Relaxed crystal structures

K2Ag (P63/mmc), relaxed in r2SCAN+rVV10:
{"group": "P6_3/mmc", "cell": {"a": 4.533, "c": 17.036}, "sites": [["Ag", "2c", "1/3", "2/3", 0.25], ["K", "4f", "1/3", "2/3", 0.6224]]}

K2Ag (P-3m1), relaxed in r2SCAN+rVV10:
{"group": "P-3m1", "cell": {"a": 4.628, "c": 8.309}, "sites": [["Ag", "1a", 0, 0, 0], ["K", "2d", "1/3", "2/3", 0.2488]]}

K2Br (P63/mmc), relaxed in r2SCAN+rVV10:
{"group": "P6_3/mmc", "cell": {"a": 4.5, "c": 16.348}, "sites": [["Br", "2c", "1/3", "2/3", 0.25], ["K", "4f", "1/3", "2/3", 0.6249]]}

Cs2F (P63/mmc), relaxed in r2SCAN+rVV10:
{"group": "P6_3/mmc", "cell": {"a": 4.331, "c": 17.022}, "sites": [["F", "2c", "1/3", "2/3", 0.25], ["Cs", "4f", "1/3", "2/3", 0.6431]]}

Rb2Na (P63/mmc), relaxed in r2SCAN+rVV10:
{"group": "P6_3/mmc", "cell": {"a": 4.945, "c": 21.146}, "sites": [["Na", "2c", "1/3", "2/3", 0.25], ["Rb", "4f", "1/3", "2/3", 0.5999]]}

NbTe2 (P63/mmc), no spin, relaxed in r2SCAN+rVV10:
{"group": "P6_3/mmc", "cell": {"a": 3.689, "c": 13.972}, "sites": [["Nb", "2c", "1/3", "2/3", 0.25], ["Te", "4f", "1/3", "2/3", 0.6198]]}

Cs2Ba (P63/mmc), relaxed in r2SCAN+rVV10:
{"group": "P6_3/mmc", "cell": {"a": 4.874, "c": 25.667}, "sites": [["Ba", "2c", "1/3", "2/3", 0.25], ["Cs", "4f", "1/3", "2/3", 0.5912]]}

K2Hg (P63/mmc), relaxed in r2SCAN+rVV10:
{"group": "P6_3/mmc", "cell": {"a": 4.555, "c": 16.627}, "sites": [["Hg", "2c", "1/3", "2/3", 0.25], ["K", "4f", "1/3", "2/3", 0.6138]]}

K2Br (P63/mmc), relaxed in r2SCAN:
{"group": "P6_3/mmc", "cell": {"a": 4.555, "c": 16.463}, "sites": [["Br", "2c", "1/3", "2/3", 0.25], ["K", "4f", "1/3", "2/3", 0.6255]]}

Tl2Se (P63/mmc), relaxed in r2SCAN+rVV10:
{"group": "P6_3/mmc", "cell": {"a": 4.124, "c": 13.264}, "sites": [["Se", "2c", "1/3", "2/3", 0.25], ["Tl", "4f", "1/3", "2/3", 0.6114]]}
